Relaxed surfaces of Sr3Pt2Zn3 (Cmcm)

Miller indices refer to the conventional cell with roughly a = 4.4 Å, b = 11.3 Å, c = 16.1 Å. A slab's termination, or an adsorbate's site, needn't be the most stable one. Unless it was free, the lattice is the bulk crystal's, which may come from another functional.

A (010) slab with CO added as an adsorbate (COPt16Sr24Zn24), relaxed in RPBE with the first 32 atoms held:
66
Lattice="8.9828 0 0 0 16.2153 0 0 0 25.2648" pbc="T T F"
Sr 0 1.456 6.535
Sr 4.491 1.456 6.535
Sr 0 6.652 6.535
Sr 4.491 6.652 6.535
Sr 2.246 12.161 7.14
Sr 6.737 12.161 7.14
Zn 2.246 4.054 7.345
Zn 6.737 4.054 7.345
Zn 2.246 8.794 7.615
Zn 6.737 8.794 7.615
Zn 2.246 15.529 7.615
Zn 6.737 15.529 7.615
Pt 0 9.918 8.258
Pt 4.491 9.918 8.258
Pt 0 14.405 8.258
Pt 4.491 14.405 8.258
Pt 2.246 1.775 8.697
Pt 6.737 1.775 8.697
Pt 2.246 6.333 8.697
Pt 6.737 6.333 8.697
Zn 0 12.161 9.547
Zn 4.491 12.161 9.547
Zn 0 0.559 9.609
Zn 4.491 0.559 9.609
Sr 0 4.054 9.623
Sr 4.491 4.054 9.623
Zn 0 7.549 9.609
Zn 4.491 7.549 9.609
Sr 2.246 9.872 10.663
Sr 6.737 9.872 10.663
Sr 2.246 14.451 10.663
Sr 6.737 14.451 10.663
Sr 6.735 6.329 12.036
Sr 2.229 1.788 12.089
Sr 6.766 1.79 12.094
Sr 2.198 6.34 12.092
Sr 0.003 12.174 13.135
Sr 4.497 12.185 13.133
Zn 0.003 15.677 13.147
Zn 4.496 15.669 13.126
Zn 4.487 4.033 13.186
Zn 8.979 8.617 13.211
Zn 4.489 8.679 13.185
Zn 0.019 4.166 13.307
Pt 2.259 9.956 14.067
Pt 6.733 9.959 14.072
Pt 2.242 14.466 14.051
Pt 6.749 14.466 14.051
Pt 4.502 6.279 14.414
Pt 4.507 1.795 14.485
Pt 0.009 1.855 14.466
Pt 0.018 6.353 15.004
Zn 2.329 7.497 15.022
Zn 6.665 7.51 14.978
Zn 2.243 0.693 15.104
Zn 6.764 0.703 15.114
Zn 2.241 12.217 15.412
Zn 6.751 12.223 15.42
Sr 6.683 4.05 15.627
Sr 2.349 3.995 15.681
Sr 0.01 9.574 16.227
Sr 4.489 9.686 16.236
Sr 0.008 14.793 16.227
Sr 4.499 14.814 16.209
C 0.164 5.68 16.793
O 0.814 5.142 17.661

A (010) slab with CO added as an adsorbate (COPt16Sr24Zn24), relaxed in RPBE with the first 32 atoms held:
66
Lattice="8.9828 0 0 0 16.2153 0 0 0 25.2648" pbc="T T F"
Sr 0 1.456 6.535
Sr 4.491 1.456 6.535
Sr 0 6.652 6.535
Sr 4.491 6.652 6.535
Sr 2.246 12.161 7.14
Sr 6.737 12.161 7.14
Zn 2.246 4.054 7.345
Zn 6.737 4.054 7.345
Zn 2.246 8.794 7.615
Zn 6.737 8.794 7.615
Zn 2.246 15.529 7.615
Zn 6.737 15.529 7.615
Pt 0 9.918 8.258
Pt 4.491 9.918 8.258
Pt 0 14.405 8.258
Pt 4.491 14.405 8.258
Pt 2.246 1.775 8.697
Pt 6.737 1.775 8.697
Pt 2.246 6.333 8.697
Pt 6.737 6.333 8.697
Zn 0 12.161 9.547
Zn 4.491 12.161 9.547
Zn 0 0.559 9.609
Zn 4.491 0.559 9.609
Sr 0 4.054 9.623
Sr 4.491 4.054 9.623
Zn 0 7.549 9.609
Zn 4.491 7.549 9.609
Sr 2.246 9.872 10.663
Sr 6.737 9.872 10.663
Sr 2.246 14.451 10.663
Sr 6.737 14.451 10.663
Sr 2.235 6.329 12.036
Sr 6.747 6.329 12.036
Sr 2.231 1.776 12.098
Sr 6.752 1.776 12.098
Sr 4.491 12.207 13.142
Zn 4.491 15.678 13.14
Zn 4.491 4.031 13.192
Zn 0 4.124 13.239
Zn 0 8.621 13.217
Zn 4.491 8.703 13.185
Sr 0 12.161 13.151
Zn 0 15.683 13.163
Pt 2.26 9.98 14.079
Pt 6.723 9.98 14.079
Pt 2.233 14.489 14.073
Pt 6.75 14.489 14.073
Pt 4.491 6.276 14.395
Pt 4.491 1.807 14.499
Pt 0 1.888 14.493
Pt 0 6.371 14.881
Zn 2.338 7.522 14.949
Zn 6.645 7.522 14.949
Zn 2.227 0.727 15.134
Zn 6.755 0.727 15.134
Zn 2.23 12.228 15.427
Zn 6.753 12.228 15.427
Sr 2.263 4.086 15.626
Sr 6.72 4.086 15.626
Sr 4.491 9.705 16.236
Sr 0 14.8 16.248
Sr 4.491 14.829 16.216
Sr 0 9.494 16.297
C 0 6.385 16.825
O 0 7.13 17.783

A (010) slab with H added as an adsorbate (HPt16Sr24Zn24), relaxed in RPBE with the first 32 atoms held:
65
Lattice="8.9828 0 0 0 16.2153 0 0 0 25.2648" pbc="T T F"
Sr 0 1.456 6.535
Sr 4.491 1.456 6.535
Sr 0 6.652 6.535
Sr 4.491 6.652 6.535
Sr 2.246 12.161 7.14
Sr 6.737 12.161 7.14
Zn 2.246 4.054 7.345
Zn 6.737 4.054 7.345
Zn 2.246 8.794 7.615
Zn 6.737 8.794 7.615
Zn 2.246 15.529 7.615
Zn 6.737 15.529 7.615
Pt 0 9.918 8.258
Pt 4.491 9.918 8.258
Pt 0 14.405 8.258
Pt 4.491 14.405 8.258
Pt 2.246 1.775 8.697
Pt 6.737 1.775 8.697
Pt 2.246 6.333 8.697
Pt 6.737 6.333 8.697
Zn 0 12.161 9.547
Zn 4.491 12.161 9.547
Zn 0 0.559 9.609
Zn 4.491 0.559 9.609
Sr 0 4.054 9.623
Sr 4.491 4.054 9.623
Zn 0 7.549 9.609
Zn 4.491 7.549 9.609
Sr 2.246 9.872 10.663
Sr 6.737 9.872 10.663
Sr 2.246 14.451 10.663
Sr 6.737 14.451 10.663
Sr 6.737 1.757 12.095
Sr 2.246 6.352 12.088
Sr 6.737 6.363 12.093
Sr 2.246 1.705 12.188
Sr 4.515 12.166 13.138
Sr 8.959 12.166 13.138
Zn 4.503 4.061 13.221
Zn 8.971 4.061 13.221
Zn 4.493 8.674 13.151
Zn 8.982 8.674 13.151
Zn 4.503 15.653 13.173
Zn 8.971 15.653 13.173
Pt 2.246 14.416 13.924
Pt 2.246 9.892 14.051
Pt 6.737 9.895 14.078
Pt 6.737 14.444 14.102
Pt 0.007 1.815 14.486
Pt 4.484 1.815 14.486
Pt 0.003 6.308 14.482
Pt 4.489 6.308 14.482
Zn 6.737 0.681 15.137
Zn 2.246 7.442 15.124
Zn 6.737 7.427 15.14
Zn 2.246 0.714 15.286
Zn 2.246 12.173 15.364
Zn 6.737 12.179 15.438
Sr 6.737 4.039 15.595
Sr 2.246 4.092 15.584
Sr 0.004 9.576 16.223
Sr 4.487 9.576 16.223
Sr 0.113 14.795 16.25
Sr 4.379 14.795 16.25
H 2.246 15.991 16.894

A (010) slab with CH3 added as an adsorbate (CH3Pt16Sr24Zn24), relaxed in RPBE with the first 32 atoms held:
68
Lattice="8.9828 0 0 0 16.2153 0 0 0 25.2648" pbc="T T F"
Sr 0 1.456 6.535
Sr 4.491 1.456 6.535
Sr 0 6.652 6.535
Sr 4.491 6.652 6.535
Sr 2.246 12.161 7.14
Sr 6.737 12.161 7.14
Zn 2.246 4.054 7.345
Zn 6.737 4.054 7.345
Zn 2.246 8.794 7.615
Zn 6.737 8.794 7.615
Zn 2.246 15.529 7.615
Zn 6.737 15.529 7.615
Pt 0 9.918 8.258
Pt 4.491 9.918 8.258
Pt 0 14.405 8.258
Pt 4.491 14.405 8.258
Pt 2.246 1.775 8.697
Pt 6.737 1.775 8.697
Pt 2.246 6.333 8.697
Pt 6.737 6.333 8.697
Zn 0 12.161 9.547
Zn 4.491 12.161 9.547
Zn 0 0.559 9.609
Zn 4.491 0.559 9.609
Sr 0 4.054 9.623
Sr 4.491 4.054 9.623
Zn 0 7.549 9.609
Zn 4.491 7.549 9.609
Sr 2.246 9.872 10.663
Sr 6.737 9.872 10.663
Sr 2.246 14.451 10.663
Sr 6.737 14.451 10.663
Sr 2.248 1.736 12.125
Sr 6.739 1.763 12.051
Sr 2.247 6.337 12.081
Sr 6.739 6.354 12.096
Zn 0.02 8.646 13.133
Zn 4.475 8.646 13.132
Zn 0.007 4.042 13.205
Zn 4.49 4.044 13.205
Sr 0.05 12.157 13.155
Sr 4.445 12.158 13.157
Zn 0.017 15.614 13.264
Zn 4.477 15.615 13.269
Pt 6.739 9.808 14.021
Pt 6.738 14.37 14.002
Pt 2.248 9.883 14.08
Pt 2.247 14.41 14.159
Pt 0.023 1.805 14.483
Pt 4.478 1.806 14.483
Pt 0.004 6.276 14.489
Pt 4.493 6.277 14.49
Zn 6.742 0.664 14.961
Zn 2.248 7.404 15.118
Zn 2.251 0.616 15.19
Zn 6.74 7.369 15.154
Zn 6.741 12.07 15.315
Zn 2.248 12.161 15.486
Sr 2.249 4.037 15.596
Sr 6.74 4.015 15.583
Sr 4.499 9.512 16.209
Sr 8.979 9.513 16.209
Sr 4.757 14.737 16.441
Sr 8.736 14.731 16.43
C 6.81 15.04 18.362
H 7.403 15.95 18.607
H 7.336 14.195 18.864
H 5.905 15.171 18.995

A (010) slab with CH3 added as an adsorbate (CH3Pt16Sr24Zn24), relaxed in RPBE with the first 32 atoms held:
68
Lattice="8.9828 0 0 0 16.2153 0 0 0 25.2648" pbc="T T F"
Sr 0 1.456 6.535
Sr 4.491 1.456 6.535
Sr 0 6.652 6.535
Sr 4.491 6.652 6.535
Sr 2.246 12.161 7.14
Sr 6.737 12.161 7.14
Zn 2.246 4.054 7.345
Zn 6.737 4.054 7.345
Zn 2.246 8.794 7.615
Zn 6.737 8.794 7.615
Zn 2.246 15.529 7.615
Zn 6.737 15.529 7.615
Pt 0 9.918 8.258
Pt 4.491 9.918 8.258
Pt 0 14.405 8.258
Pt 4.491 14.405 8.258
Pt 2.246 1.775 8.697
Pt 6.737 1.775 8.697
Pt 2.246 6.333 8.697
Pt 6.737 6.333 8.697
Zn 0 12.161 9.547
Zn 4.491 12.161 9.547
Zn 0 0.559 9.609
Zn 4.491 0.559 9.609
Sr 0 4.054 9.623
Sr 4.491 4.054 9.623
Zn 0 7.549 9.609
Zn 4.491 7.549 9.609
Sr 2.246 9.872 10.663
Sr 6.737 9.872 10.663
Sr 2.246 14.451 10.663
Sr 6.737 14.451 10.663
Sr 2.246 1.745 12.093
Sr 6.737 1.754 12.085
Sr 2.246 6.349 12.088
Sr 6.737 6.404 12.195
Sr 0.02 12.154 13.134
Sr 4.471 12.154 13.134
Zn 0 15.646 13.148
Zn 4.491 15.646 13.148
Zn 0.008 4.046 13.222
Zn 4.483 4.046 13.222
Zn 0.013 8.663 13.154
Zn 4.479 8.663 13.154
Pt 6.737 9.876 13.956
Pt 6.737 14.419 14.047
Pt 2.246 9.875 14.072
Pt 2.246 14.421 14.074
Pt 4.494 1.794 14.48
Pt 8.98 1.794 14.48
Pt 4.504 6.294 14.486
Pt 8.97 6.294 14.486
Zn 2.246 0.673 15.139
Zn 6.737 0.653 15.117
Zn 2.246 7.411 15.129
Zn 6.737 7.41 15.32
Zn 2.246 12.133 15.43
Zn 6.737 12.131 15.359
Sr 6.737 3.991 15.581
Sr 2.246 4.061 15.595
Sr 4.571 9.51 16.228
Sr 8.903 9.51 16.228
Sr 4.495 14.734 16.219
Sr 8.979 14.734 16.219
C 6.737 8.156 17.572
H 5.868 7.634 18.019
H 7.606 7.634 18.019
H 6.737 9.182 18.025
